Relaxed structures from a DFT study of Pt on Mo's site at the top of the slip by 1/2[11-1] on (112) in Mo (Im-3m)

They can include metastable forms and reference structures, such as a clean host or a free molecule. Learned potentials proposed many of the starting structures, and made any amorphous part.

A guest at one site (Mo101Pt), relaxed in r2SCAN with the slip held:
102
Lattice="0 -8.9119 0 8.1861 4.4559 0 0.6458 -2.228 22.0509" pbc="T T T"
Mo 0.912 -6.685 0.549
Mo 3.637 -6.683 0.545
Mo 0.91 -2.228 0.547
Mo 3.638 -2.229 0.546
Mo 6.365 -2.228 0.547
Mo 6.367 2.229 0.548
Mo 1.819 -4.455 1.832
Mo 4.55 -4.456 1.837
Mo 7.276 -4.456 1.835
Mo 1.818 -0.001 1.834
Mo 4.545 0.001 1.833
Mo 7.279 0 1.835
Mo 2.729 -6.684 3.125
Mo 2.73 -2.228 3.124
Mo 5.46 -2.228 3.124
Mo 8.183 -2.229 3.122
Mo 5.459 2.228 3.124
Mo 8.183 2.229 3.123
Mo 0.907 -8.912 4.415
Mo 0.907 -4.456 4.412
Mo 3.636 -4.456 4.408
Mo 6.372 -4.456 4.429
Mo 3.645 0 4.393
Mo 6.363 0 4.407
Mo 1.819 -6.687 5.701
Mo 4.546 -6.684 5.704
Mo 1.819 -2.225 5.702
Mo 4.545 -2.228 5.705
Mo 7.279 -2.236 5.703
Mo 7.279 2.237 5.704
Mo 2.744 0 6.943
Mo 8.178 0 6.948
Mo 2.72 -4.457 6.968
Mo 5.429 -4.456 6.977
Mo 8.209 -4.455 7.008
Mo 5.464 0 6.981
Mo 0.903 -6.652 8.277
Mo 3.627 -6.717 8.276
Mo 0.908 -2.258 8.271
Mo 3.628 -2.196 8.275
Mo 6.383 -2.236 8.256
Mo 6.38 2.234 8.255
Pt 1.874 -8.912 9.473
Mo 1.806 -4.455 9.528
Mo 4.497 -4.454 9.532
Mo 4.669 0.001 9.545
Mo 7.164 -4.462 9.556
Mo 7.278 0.002 9.551
Mo 1.524 -6.706 11.007
Mo 1.517 -2.206 11.007
Mo 7.032 -2.227 11.038
Mo 7.036 2.227 11.043
Mo 4.301 -6.632 11.054
Mo 4.295 -2.28 11.054
Mo 2.474 -8.911 12.248
Mo 2.459 -4.457 12.327
Mo 5.202 -4.456 12.315
Mo 7.917 -4.455 12.345
Mo 5.172 -0.001 12.287
Mo 7.937 0 12.316
Mo 0.653 -6.69 13.589
Mo 3.371 -6.684 13.589
Mo 6.101 -6.691 13.613
Mo 0.652 -2.223 13.59
Mo 3.37 -2.227 13.589
Mo 6.101 -2.22 13.611
Mo 1.561 -8.912 14.87
Mo 1.556 -4.456 14.871
Mo 4.287 -4.456 14.879
Mo 7.014 -4.455 14.875
Mo 4.274 -0.001 14.855
Mo 7.012 0 14.864
Mo 2.464 -6.683 16.156
Mo 5.194 -6.683 16.158
Mo 2.464 -2.229 16.156
Mo 5.192 -2.228 16.157
Mo 7.924 -2.228 16.164
Mo 7.923 2.228 16.165
Mo 0.646 -8.911 17.444
Mo 3.377 -8.911 17.447
Mo 0.644 -4.456 17.445
Mo 3.374 -4.456 17.448
Mo 6.102 -0.001 17.446
Mo 6.103 -4.456 17.454
Mo 1.556 -6.684 18.737
Mo 4.284 -6.685 18.737
Mo 7.014 -6.684 18.737
Mo 1.556 -2.228 18.736
Mo 4.284 -2.227 18.736
Mo 7.011 -2.227 18.735
Mo 2.463 -8.911 20.022
Mo 2.464 -4.456 20.025
Mo 5.193 -4.457 20.023
Mo 7.924 -4.457 20.025
Mo 5.194 0.001 20.023
Mo 7.923 0 20.023
Mo 0.645 -6.683 21.309
Mo 3.375 -6.684 21.31
Mo 6.102 -6.685 21.311
Mo 0.645 -2.228 21.313
Mo 3.375 -2.227 21.31
Mo 6.105 -2.228 21.312

A guest at one site (Mo101Pt), relaxed in r2SCAN with the slip held:
102
Lattice="0 -8.9119 0 8.1861 4.4559 0 0.6458 -2.228 22.0509" pbc="T T T"
Mo 0.911 -6.684 0.546
Mo 3.637 -6.685 0.544
Mo 0.909 -2.228 0.544
Mo 3.639 -2.227 0.549
Mo 6.365 -2.228 0.546
Mo 6.369 2.229 0.547
Mo 1.819 -4.457 1.835
Mo 4.547 -4.456 1.832
Mo 7.277 -4.455 1.832
Mo 1.819 0 1.836
Mo 4.548 0.001 1.833
Mo 7.277 0 1.832
Mo 2.73 -6.684 3.118
Mo 2.728 -2.229 3.12
Mo 5.466 -2.228 3.133
Mo 8.18 -2.228 3.117
Mo 5.452 2.228 3.12
Mo 8.188 2.228 3.124
Mo 0.91 -8.912 4.412
Mo 0.91 -4.455 4.412
Mo 3.639 -4.453 4.407
Mo 6.367 -4.453 4.411
Mo 3.639 -0.004 4.407
Mo 6.365 -0.002 4.411
Mo 1.829 -6.685 5.657
Mo 4.55 -6.684 5.703
Mo 1.817 -2.227 5.698
Mo 4.527 -2.228 5.7
Mo 7.304 -2.228 5.726
Mo 7.261 2.228 5.681
Mo 2.722 -4.491 6.984
Mo 5.467 -4.45 6.957
Mo 8.183 -4.49 6.968
Mo 2.721 0.037 6.984
Mo 5.468 -0.005 6.958
Mo 8.182 0.032 6.964
Mo 3.631 -2.227 8.249
Mo 6.31 -2.228 8.242
Pt 0.89 -6.685 8.283
Mo 3.693 -6.683 8.259
Mo 0.921 -2.227 8.261
Mo 6.385 2.227 8.275
Mo 4.511 -4.442 9.544
Mo 7.268 -4.403 9.491
Mo 7.268 -0.053 9.495
Mo 4.509 -0.019 9.544
Mo 1.869 -8.953 9.569
Mo 1.862 -4.41 9.563
Mo 1.596 -6.678 10.989
Mo 4.28 -6.686 11.044
Mo 4.281 -2.228 11.037
Mo 6.981 -2.229 11.05
Mo 7.043 2.229 11.007
Mo 1.524 -2.231 11.074
Mo 2.463 -8.904 12.306
Mo 2.464 -4.466 12.306
Mo 5.197 -4.464 12.324
Mo 7.92 -4.447 12.309
Mo 5.2 0.008 12.325
Mo 7.918 -0.005 12.31
Mo 0.65 -6.684 13.583
Mo 3.373 -6.685 13.601
Mo 6.108 -6.683 13.598
Mo 0.645 -2.228 13.609
Mo 3.373 -2.228 13.609
Mo 6.098 -2.227 13.603
Mo 1.554 -8.907 14.872
Mo 1.552 -4.459 14.872
Mo 4.284 -4.455 14.875
Mo 7.016 -4.454 14.874
Mo 4.284 0.001 14.873
Mo 7.015 -0.004 14.877
Mo 2.464 -6.683 16.158
Mo 5.196 -6.684 16.16
Mo 2.466 -2.227 16.161
Mo 5.193 -2.23 16.163
Mo 7.922 -2.227 16.157
Mo 7.92 2.228 16.16
Mo 0.646 -8.912 17.448
Mo 0.646 -4.456 17.449
Mo 6.103 -4.455 17.45
Mo 6.102 0 17.449
Mo 3.375 -8.912 17.451
Mo 3.374 -4.458 17.451
Mo 1.555 -6.684 18.737
Mo 4.284 -6.684 18.737
Mo 7.013 -6.685 18.738
Mo 1.555 -2.228 18.736
Mo 4.285 -2.228 18.738
Mo 7.013 -2.228 18.738
Mo 2.464 -8.912 20.024
Mo 2.465 -4.456 20.025
Mo 5.194 -4.457 20.025
Mo 7.924 -4.455 20.025
Mo 5.193 0 20.027
Mo 7.922 0 20.024
Mo 0.645 -6.684 21.312
Mo 3.375 -6.683 21.309
Mo 6.105 -6.683 21.311
Mo 0.646 -2.227 21.311
Mo 3.374 -2.23 21.308
Mo 6.102 -2.228 21.31

A guest at one site (Mo101Pt), relaxed in r2SCAN with the slip held:
102
Lattice="0 -8.9119 0 8.1861 4.4559 0 0.6458 -2.228 22.0509" pbc="T T T"
Mo 0.908 -6.685 0.545
Mo 3.639 -6.684 0.548
Mo 0.909 -2.228 0.545
Mo 3.637 -2.229 0.548
Mo 6.368 -2.228 0.545
Mo 6.368 2.229 0.545
Mo 1.817 -4.456 1.835
Mo 4.547 -4.456 1.829
Mo 7.286 -4.456 1.849
Mo 1.815 0.001 1.829
Mo 4.551 0 1.82
Mo 7.271 0 1.833
Mo 2.729 -6.684 3.119
Mo 2.731 -2.228 3.12
Mo 5.458 -2.231 3.118
Mo 8.184 -2.232 3.122
Mo 5.458 2.231 3.118
Mo 8.184 2.233 3.121
Mo 0.893 -4.455 4.393
Mo 3.641 -4.456 4.404
Mo 6.339 -4.456 4.421
Mo 3.65 0.001 4.358
Mo 6.37 -0.001 4.41
Mo 0.937 -8.913 4.45
Mo 4.539 -6.724 5.715
Mo 1.817 -6.639 5.672
Mo 1.821 -2.271 5.674
Mo 4.538 -2.19 5.714
Mo 7.287 -2.235 5.691
Mo 7.286 2.234 5.691
Mo 2.738 -4.455 6.961
Mo 5.439 -4.456 6.973
Mo 8.128 -4.455 6.956
Pt 2.72 0.001 6.992
Mo 5.513 -0.001 6.965
Mo 8.207 -0.001 6.98
Mo 0.923 -6.72 8.221
Mo 0.919 -2.192 8.222
Mo 3.642 -6.641 8.28
Mo 3.645 -2.269 8.282
Mo 6.349 -2.23 8.261
Mo 6.352 2.228 8.261
Mo 1.853 -4.455 9.535
Mo 7.299 -4.453 9.533
Mo 4.504 0.001 9.471
Mo 7.317 0 9.528
Mo 1.772 -8.914 9.582
Mo 4.541 -4.459 9.568
Mo 1.546 -6.697 11.029
Mo 4.298 -6.707 11.028
Mo 1.551 -2.216 11.03
Mo 4.295 -2.208 11.028
Mo 7.008 -2.226 11.037
Mo 7.005 2.23 11.037
Mo 2.464 -8.913 12.33
Mo 2.471 -4.457 12.3
Mo 5.193 -4.455 12.335
Mo 7.923 -4.456 12.318
Mo 5.188 0.002 12.303
Mo 7.922 0 12.31
Mo 0.645 -6.682 13.605
Mo 3.374 -6.684 13.602
Mo 6.104 -6.685 13.606
Mo 0.645 -2.231 13.604
Mo 3.375 -2.226 13.602
Mo 6.104 -2.227 13.604
Mo 1.553 -8.911 14.876
Mo 1.557 -4.455 14.871
Mo 4.285 -4.456 14.876
Mo 7.013 -4.457 14.88
Mo 4.286 -0.001 14.88
Mo 7.009 0 14.872
Mo 2.465 -6.684 16.162
Mo 5.192 -6.684 16.162
Mo 2.465 -2.228 16.162
Mo 5.194 -2.228 16.162
Mo 7.923 -2.227 16.163
Mo 7.924 2.227 16.163
Mo 0.646 -4.457 17.448
Mo 3.373 -4.456 17.45
Mo 0.646 -8.912 17.452
Mo 3.373 -8.911 17.451
Mo 6.103 -4.456 17.45
Mo 6.105 0 17.451
Mo 1.555 -6.684 18.737
Mo 4.285 -6.684 18.739
Mo 7.013 -6.685 18.739
Mo 1.555 -2.227 18.739
Mo 4.284 -2.228 18.738
Mo 7.012 -2.227 18.739
Mo 2.465 -8.913 20.027
Mo 2.465 -4.455 20.024
Mo 5.194 -4.459 20.023
Mo 7.922 -4.456 20.025
Mo 5.192 0.002 20.024
Mo 7.923 0.001 20.026
Mo 0.648 -6.683 21.311
Mo 3.374 -6.684 21.31
Mo 6.104 -6.683 21.315
Mo 0.644 -2.228 21.311
Mo 3.374 -2.229 21.312
Mo 6.103 -2.229 21.311

A guest at one site (Mo101Pt), relaxed in r2SCAN with the slip held:
102
Lattice="0 -8.9119 0 8.1861 4.4559 0 0.6458 -2.228 22.0509" pbc="T T T"
Pt 0.911 -6.684 0.54
Mo 3.696 -6.684 0.544
Mo 0.908 -2.228 0.544
Mo 3.625 -2.228 0.542
Mo 6.309 -2.228 0.546
Mo 6.381 2.228 0.549
Mo 4.533 -4.459 1.836
Mo 7.29 -4.415 1.809
Mo 4.532 0.003 1.834
Mo 7.29 -0.04 1.81
Mo 1.821 -4.41 1.856
Mo 1.821 -0.047 1.857
Mo 2.699 -6.683 3.075
Mo 2.742 -2.228 3.136
Mo 5.455 -2.227 3.118
Mo 5.487 2.228 3.105
Mo 8.185 2.227 3.123
Mo 8.175 -2.229 3.172
Mo 0.908 -8.913 4.409
Mo 0.908 -4.455 4.409
Mo 3.64 -4.46 4.406
Mo 6.366 -4.459 4.406
Mo 3.641 0.005 4.406
Mo 6.366 0.003 4.406
Mo 1.824 -6.684 5.695
Mo 4.539 -6.684 5.675
Mo 1.82 -2.228 5.692
Mo 4.555 -2.228 5.692
Mo 7.272 -2.228 5.707
Mo 7.277 2.228 5.696
Mo 2.73 -4.457 6.963
Mo 5.456 -4.456 6.966
Mo 8.186 -4.455 6.964
Mo 2.731 0 6.966
Mo 5.456 0.001 6.966
Mo 8.186 -0.001 6.963
Mo 6.366 2.227 8.248
Mo 0.913 -6.685 8.254
Mo 3.642 -6.683 8.252
Mo 0.909 -2.228 8.256
Mo 3.634 -2.228 8.253
Mo 6.367 -2.228 8.255
Mo 1.818 -8.911 9.532
Mo 1.819 -4.457 9.534
Mo 4.546 -4.455 9.533
Mo 7.277 -4.458 9.537
Mo 4.552 -0.003 9.536
Mo 7.276 0.004 9.533
Mo 1.552 -6.684 11.038
Mo 4.283 -6.682 11.035
Mo 1.559 -2.228 11.037
Mo 4.285 -2.23 11.036
Mo 7.01 -2.226 11.036
Mo 7.015 2.225 11.037
Mo 2.466 -8.912 12.315
Mo 2.464 -4.455 12.318
Mo 5.195 -4.456 12.317
Mo 7.923 -4.457 12.317
Mo 5.19 -0.001 12.32
Mo 7.923 0.001 12.317
Mo 0.645 -6.685 13.607
Mo 3.375 -6.682 13.603
Mo 6.103 -6.683 13.605
Mo 0.645 -2.227 13.607
Mo 3.376 -2.231 13.604
Mo 6.103 -2.228 13.605
Mo 1.557 -8.912 14.876
Mo 1.556 -4.456 14.875
Mo 4.286 -4.456 14.881
Mo 7.01 -4.455 14.878
Mo 4.283 0 14.875
Mo 7.013 0 14.876
Mo 2.465 -6.683 16.166
Mo 5.194 -6.684 16.162
Mo 2.465 -2.228 16.165
Mo 5.194 -2.229 16.164
Mo 7.922 -2.229 16.163
Mo 7.922 2.229 16.162
Mo 0.639 -8.912 17.448
Mo 3.378 -8.912 17.438
Mo 3.374 -4.457 17.449
Mo 0.644 -4.455 17.454
Mo 6.114 -4.457 17.47
Mo 6.097 0 17.451
Mo 1.556 -6.684 18.738
Mo 4.287 -6.68 18.739
Mo 7.009 -6.678 18.741
Mo 1.556 -2.229 18.738
Mo 4.287 -2.231 18.739
Mo 7.009 -2.233 18.74
Mo 2.476 -8.912 19.967
Mo 2.467 -4.455 20.021
Mo 5.164 -4.455 20.042
Mo 5.195 0 20.027
Mo 7.908 0 20.008
Mo 7.952 -4.457 20.072
Mo 3.362 -6.724 21.333
Mo 6.118 -6.682 21.308
Mo 0.645 -6.636 21.286
Mo 0.645 -2.275 21.286
Mo 3.359 -2.187 21.333
Mo 6.118 -2.23 21.309

A guest at one site (Mo101Pt), relaxed in r2SCAN with the slip held:
102
Lattice="0 -8.9119 0 8.1861 4.4559 0 0.6458 -2.228 22.0509" pbc="T T T"
Mo 3.623 -6.681 0.547
Mo 3.623 -2.23 0.549
Mo 6.38 -2.187 0.522
Mo 6.381 2.187 0.522
Mo 0.912 -6.732 0.57
Mo 0.91 -2.181 0.569
Mo 1.79 -4.455 1.786
Mo 4.578 -4.456 1.817
Mo 7.274 -4.457 1.835
Mo 1.833 0.001 1.848
Mo 4.546 0 1.83
Mo 7.265 -0.001 1.885
Mo 2.733 -6.678 3.118
Mo 2.732 -2.234 3.117
Mo 5.456 -2.232 3.12
Mo 8.184 -2.229 3.12
Mo 5.455 2.232 3.119
Mo 8.185 2.229 3.12
Mo 0.912 -8.913 4.405
Mo 0.914 -4.456 4.41
Mo 3.628 -4.455 4.388
Mo 6.368 -4.456 4.409
Mo 3.644 0 4.407
Mo 6.364 0 4.421
Mo 1.82 -6.683 5.693
Mo 4.547 -6.684 5.694
Mo 1.819 -2.229 5.694
Mo 4.547 -2.228 5.695
Mo 7.277 -2.229 5.692
Mo 7.276 2.229 5.691
Mo 2.731 -4.457 6.963
Mo 5.456 -4.455 6.96
Mo 8.186 -4.456 6.966
Mo 2.728 0.001 6.965
Mo 5.459 0 6.966
Mo 8.185 0 6.966
Mo 0.909 -6.684 8.251
Mo 3.639 -6.683 8.252
Mo 0.911 -2.229 8.251
Mo 3.636 -2.229 8.253
Mo 6.367 -2.23 8.258
Mo 6.367 2.232 8.256
Mo 1.822 -8.91 9.533
Mo 1.818 -4.457 9.533
Mo 4.543 -4.455 9.533
Mo 7.276 -4.458 9.534
Mo 4.549 0 9.532
Mo 7.279 0.001 9.534
Mo 1.553 -6.685 11.036
Mo 4.283 -6.684 11.038
Mo 1.556 -2.226 11.036
Mo 4.289 -2.229 11.037
Mo 7.014 -2.227 11.037
Mo 7.01 2.226 11.038
Mo 2.465 -8.915 12.314
Mo 2.465 -4.454 12.313
Mo 5.196 -4.455 12.317
Mo 7.921 -4.455 12.32
Mo 5.192 -0.001 12.318
Mo 7.922 0 12.319
Mo 0.647 -6.684 13.605
Mo 3.373 -6.684 13.604
Mo 6.104 -6.684 13.605
Mo 0.646 -2.228 13.604
Mo 3.376 -2.229 13.61
Mo 6.101 -2.226 13.607
Mo 1.556 -8.912 14.879
Mo 1.555 -4.455 14.878
Mo 4.285 -4.456 14.876
Mo 7.012 -4.455 14.877
Mo 4.285 0 14.876
Mo 7.012 -0.001 14.877
Mo 2.468 -6.684 16.15
Mo 5.187 -6.684 16.164
Mo 2.464 -2.228 16.161
Mo 5.204 -2.229 16.182
Mo 7.918 -2.227 16.16
Mo 7.92 2.229 16.166
Mo 0.647 -8.913 17.45
Mo 3.377 -8.916 17.452
Mo 0.647 -4.455 17.45
Mo 3.376 -4.452 17.451
Mo 6.1 -4.45 17.453
Mo 6.099 -0.005 17.452
Mo 1.567 -6.683 18.685
Mo 4.286 -6.684 18.74
Mo 6.999 -6.685 18.722
Mo 1.557 -2.227 18.735
Mo 4.254 -2.228 18.754
Mo 7.042 -2.229 18.784
Mo 2.45 -8.871 20.048
Mo 2.452 -4.497 20.048
Mo 5.209 -4.454 20.021
Mo 7.922 -4.503 20.001
Mo 5.209 -0.002 20.023
Mo 7.92 0.048 20
Pt 0.646 -6.684 21.311
Mo 3.432 -6.683 21.31
Mo 6.115 -6.684 21.316
Mo 0.646 -2.228 21.311
Mo 3.362 -2.228 21.306
Mo 6.045 -2.229 21.311
